Relaxed structures: Pm-3m RbMnF3(100) on Fm-3m MgO(100)

1 cell of RbMnF3(100) on 4 of MgO(100), with [01-1] along [011]; the film is strained by −0.4% and −0.4% in the plane and +0.6% along its normal. The learned potential PET-MAD placed the film on the substrate, for up to three pairs of terminations. DFT then relaxed up to 6 Å on each side of the interface, with the rest of the substrate held and the rest of the film rigid, and the same atoms of each slab alone.

The interface (30 F, 36 Mg, 10 Mn, 36 O and 10 Rb atoms), relaxed in r2SCAN+rVV10:
122
Lattice="5.9181 0 0 0 5.9181 0 0 0 50.4" pbc="T T F"
Mg 2.956 0 6.609
Mg 5.915 0 6.609
O 1.477 1.479 6.593
O 4.436 1.479 6.593
Mg 2.956 2.959 6.609
Mg 5.915 2.959 6.609
O 1.477 4.438 6.593
O 4.436 4.438 6.593
O 2.956 -0.001 8.716
O 5.915 -0.001 8.716
Mg 1.477 1.479 8.697
Mg 4.436 1.479 8.697
O 2.956 2.958 8.716
O 5.915 2.958 8.716
Mg 1.477 4.438 8.697
Mg 4.436 4.438 8.697
Mg 2.957 0 10.792
Mg 5.916 0 10.792
O 1.478 1.479 10.809
O 4.437 1.479 10.809
Mg 2.957 2.959 10.792
Mg 5.916 2.959 10.792
O 1.478 4.438 10.809
O 4.437 4.438 10.809
O 0 0 12.892
O 2.959 0 12.892
Mg 1.48 1.48 12.892
Mg 4.439 1.48 12.892
O 0 2.959 12.892
O 2.959 2.959 12.892
Mg 1.48 4.439 12.892
Mg 4.439 4.439 12.892
Mg 0 0 14.984
Mg 2.959 0 14.984
O 1.48 1.48 14.984
O 4.439 1.48 14.984
Mg 0 2.959 14.984
Mg 2.959 2.959 14.984
O 1.48 4.439 14.984
O 4.439 4.439 14.984
O 0 0 17.076
O 2.959 0 17.076
Mg 1.48 1.48 17.076
Mg 4.439 1.48 17.076
O 0 2.959 17.076
O 2.959 2.959 17.076
Mg 1.48 4.439 17.076
Mg 4.439 4.439 17.076
Mg 0 0 19.176
Mg 2.959 0 19.176
O 1.479 1.48 19.178
O 4.438 1.48 19.175
Mg 0 2.959 19.176
Mg 2.959 2.959 19.176
O 1.479 4.439 19.175
O 4.438 4.439 19.178
O 0 0 21.279
O 2.959 0 21.279
Mg 1.479 1.48 21.267
Mg 4.438 1.48 21.284
O 0 2.959 21.279
O 2.959 2.959 21.279
Mg 1.479 4.439 21.284
Mg 4.438 4.439 21.267
O 4.438 1.48 23.321
O 1.479 4.439 23.321
Mg 0 0 23.387
Mg 2.959 0 23.387
Mg 0 2.959 23.387
Mg 2.959 2.959 23.387
O 1.479 1.48 23.464
O 4.438 4.439 23.464
F 0 0 25.525
F 2.959 0 25.525
F 0 2.959 25.525
F 2.959 2.959 25.525
Mn 1.48 1.48 25.574
Mn 4.438 4.439 25.574
Rb 4.439 1.48 27.599
Rb 1.48 4.439 27.6
F 1.48 1.48 27.657
F 4.439 4.439 27.657
F 2.96 0 29.75
F 0.001 2.959 29.75
F 2.96 2.959 29.75
F 0.001 0 29.75
Mn 1.48 1.48 29.76
Mn 4.439 4.439 29.76
F 1.48 1.48 31.864
Rb 4.439 1.48 31.864
Rb 1.48 4.439 31.864
F 4.439 4.439 31.864
F 0.001 0 33.977
F 2.96 0 33.977
Mn 1.48 1.48 33.977
F 0.001 2.959 33.977
F 2.96 2.959 33.977
Mn 4.439 4.439 33.977
F 1.48 1.48 36.09
Rb 4.439 1.48 36.09
Rb 1.48 4.439 36.09
F 4.439 4.439 36.09
F 0.001 0 38.203
F 2.96 0 38.203
Mn 1.48 1.48 38.203
F 0.001 2.959 38.203
F 2.96 2.959 38.203
Mn 4.439 4.439 38.203
F 1.481 1.479 40.214
Rb 4.439 1.48 40.189
Rb 1.48 4.44 40.188
F 4.439 4.439 40.213
F 2.959 0 42.215
Mn 1.479 1.478 42.234
F 2.961 2.958 42.213
F 5.917 2.959 42.213
Mn 4.438 4.437 42.234
F 0.002 5.917 42.213
F 1.479 1.481 44.2
Rb 4.441 1.482 44.152
Rb 1.481 4.438 44.151
F 4.439 4.438 44.199

The strained slab of Pm-3m RbMnF3(100) alone (30 F, 10 Mn and 10 Rb atoms), relaxed in r2SCAN+rVV10:
50
Lattice="5.9181 0 0 0 5.9181 0 0 0 32" pbc="T T F"
F 2.957 0.006 6.586
Mn 1.484 1.482 6.62
F 0.006 2.957 6.587
F 2.968 2.965 6.586
Mn 4.441 4.441 6.62
F 0 5.916 6.587
F 1.483 1.48 8.688
Rb 4.442 1.482 8.666
Rb 1.482 4.44 8.666
F 4.441 4.44 8.688
F 0.003 0 10.791
F 2.962 0 10.791
Mn 1.483 1.48 10.793
F 0.003 2.959 10.791
F 2.962 2.959 10.791
Mn 4.441 4.439 10.793
F 1.483 1.48 12.891
Rb 4.442 1.48 12.891
Rb 1.483 4.438 12.891
F 4.442 4.438 12.891
F 0.003 0 15.004
F 2.962 0 15.004
Mn 1.483 1.48 15.004
F 0.003 2.959 15.004
F 2.962 2.959 15.004
Mn 4.442 4.438 15.004
F 1.483 1.48 17.116
Rb 4.442 1.48 17.116
Rb 1.483 4.438 17.116
F 4.442 4.438 17.116
F 0.003 0 19.229
F 2.962 0 19.229
Mn 1.483 1.48 19.229
F 0.003 2.959 19.229
F 2.962 2.959 19.229
Mn 4.442 4.438 19.229
F 1.483 1.479 21.24
Rb 4.441 1.48 21.215
Rb 1.483 4.439 21.215
F 4.442 4.438 21.239
F 2.961 0 23.241
F 0.001 2.958 23.24
F 2.964 2.957 23.24
F 0.004 5.917 23.24
Mn 1.481 1.478 23.26
Mn 4.44 4.437 23.26
F 1.482 1.48 25.226
Rb 4.444 1.481 25.179
Rb 1.483 4.438 25.178
F 4.441 4.438 25.225

The interface (30 F, 36 Mg, 10 Mn, 36 O and 10 Rb atoms), relaxed in r2SCAN+rVV10:
122
Lattice="5.9181 0 0 0 5.9181 0 0 0 51.2" pbc="T T F"
Mg 2.956 0 6.744
Mg 5.915 0 6.744
O 1.477 1.479 6.728
O 4.436 1.479 6.728
Mg 2.956 2.959 6.744
Mg 5.915 2.959 6.744
O 1.477 4.438 6.728
O 4.436 4.438 6.728
Mg 1.477 1.479 8.832
Mg 4.436 1.479 8.832
Mg 1.477 4.438 8.832
Mg 4.436 4.438 8.832
O 2.956 -0.001 8.851
O 5.915 -0.001 8.851
O 2.956 2.958 8.851
O 5.915 2.958 8.851
Mg 2.957 0 10.927
Mg 5.916 0 10.927
O 1.478 1.479 10.944
O 4.437 1.479 10.944
Mg 2.957 2.959 10.927
Mg 5.916 2.959 10.927
O 1.478 4.438 10.944
O 4.437 4.438 10.944
O 0 0 13.027
O 2.959 0 13.027
Mg 1.48 1.48 13.027
Mg 4.439 1.48 13.027
O 0 2.959 13.027
O 2.959 2.959 13.027
Mg 1.48 4.439 13.027
Mg 4.439 4.439 13.027
Mg 0 0 15.119
Mg 2.959 0 15.119
O 1.48 1.48 15.119
O 4.439 1.48 15.119
Mg 0 2.959 15.119
Mg 2.959 2.959 15.119
O 1.48 4.439 15.119
O 4.439 4.439 15.119
O 0 0 17.212
O 2.959 0 17.212
Mg 1.48 1.48 17.212
Mg 4.439 1.48 17.212
O 0 2.959 17.212
O 2.959 2.959 17.212
Mg 1.48 4.439 17.212
Mg 4.439 4.439 17.212
Mg 0 0 19.297
Mg 2.959 0 19.318
O 1.48 1.48 19.31
O 4.439 1.48 19.31
Mg 0 2.959 19.318
Mg 2.959 2.959 19.297
O 1.48 4.439 19.31
O 4.439 4.439 19.31
O 0 0 21.379
O 2.96 0 21.423
Mg 1.48 1.479 21.415
Mg 4.439 1.48 21.414
O 0.001 2.959 21.423
O 2.96 2.959 21.379
Mg 1.48 4.439 21.415
Mg 4.439 4.438 21.415
Mg 0 0 23.348
Mg 2.96 2.959 23.348
O 1.48 1.479 23.562
O 4.439 1.48 23.562
O 1.48 4.439 23.562
O 4.44 4.438 23.561
Mg 2.96 0 23.715
Mg 0.001 2.959 23.715
F 0.007 2.96 25.927
F 2.964 5.917 25.927
Rb 2.967 2.961 26.169
Rb 0.012 5.916 26.168
Mn 2.969 -0.001 28.026
Mn 0.009 2.958 28.026
F 1.489 1.479 28.094
F 4.448 1.479 28.092
F 1.489 4.438 28.095
F 4.449 4.438 28.094
F 2.971 0 30.152
F 0.01 2.957 30.152
Rb 2.971 2.958 30.171
Rb 0.012 5.917 30.171
F 1.492 1.478 32.264
F 4.451 1.478 32.264
Mn 0.013 2.958 32.264
F 1.492 4.437 32.264
F 4.451 4.437 32.264
Mn 2.972 5.917 32.264
F 0.013 2.958 34.377
Rb 2.972 2.958 34.377
Rb 0.013 5.917 34.377
F 2.972 5.917 34.377
F 1.492 1.478 36.49
F 4.451 1.478 36.49
Mn 0.013 2.958 36.49
F 1.492 4.437 36.49
F 4.451 4.437 36.49
Mn 2.972 5.917 36.49
F 0.013 2.958 38.603
Rb 2.972 2.958 38.603
Rb 0.013 5.917 38.603
F 2.972 5.917 38.603
F 1.491 1.478 40.615
F 4.452 1.478 40.614
Mn 0.009 2.957 40.6
F 1.492 4.437 40.615
F 4.448 4.438 40.614
Mn 2.97 5.916 40.601
F 0.007 2.957 42.603
F 2.974 5.916 42.603
Rb 2.967 2.957 42.694
Rb 0.015 5.914 42.696
Mn 0.004 2.952 44.607
Mn 2.979 5.91 44.607
F 4.306 1.335 44.718
F 1.343 1.626 44.718
F 4.593 4.294 44.718
F 1.638 4.586 44.717

The strained slab of Pm-3m RbMnF3(100) alone (30 F, 10 Mn and 10 Rb atoms), relaxed in r2SCAN+rVV10:
50
Lattice="5.9181 0 0 0 5.9181 0 0 0 32" pbc="T T F"
F 0.015 2.956 6.532
F 2.974 5.915 6.532
Rb 2.974 2.956 6.652
Rb 0.015 5.915 6.652
F 1.495 1.477 8.649
F 4.454 1.476 8.649
Mn 0.016 2.957 8.601
F 1.495 4.435 8.649
F 4.454 4.436 8.649
Mn 2.975 5.916 8.601
F 0.016 2.957 10.696
Rb 2.975 2.957 10.726
Rb 0.016 5.916 10.726
F 2.975 5.916 10.696
F 1.497 1.478 12.773
F 4.456 1.478 12.773
Mn 0.017 2.957 12.773
F 1.497 4.437 12.773
F 4.456 4.437 12.773
Mn 2.976 5.916 12.773
F 0.017 2.957 14.886
Rb 2.976 2.957 14.886
Rb 0.017 5.916 14.886
F 2.976 5.916 14.886
F 1.497 1.478 16.999
F 4.456 1.478 16.999
Mn 0.017 2.957 16.999
F 1.497 4.437 16.999
F 4.456 4.437 16.999
Mn 2.976 5.916 16.999
F 0.017 2.957 19.112
Rb 2.976 2.957 19.112
Rb 0.017 5.916 19.112
F 2.976 5.916 19.112
F 1.496 1.478 21.123
F 4.457 1.478 21.122
Mn 0.014 2.956 21.109
F 1.496 4.437 21.124
F 4.453 4.438 21.122
Mn 2.975 5.916 21.109
F 0.012 2.957 23.111
F 2.978 5.916 23.111
Rb 2.971 2.957 23.203
Rb 0.019 5.914 23.204
Mn 0.008 2.951 25.115
Mn 2.984 5.909 25.115
F 4.31 1.334 25.226
F 1.348 1.626 25.226
F 4.598 4.294 25.226
F 1.643 4.586 25.225
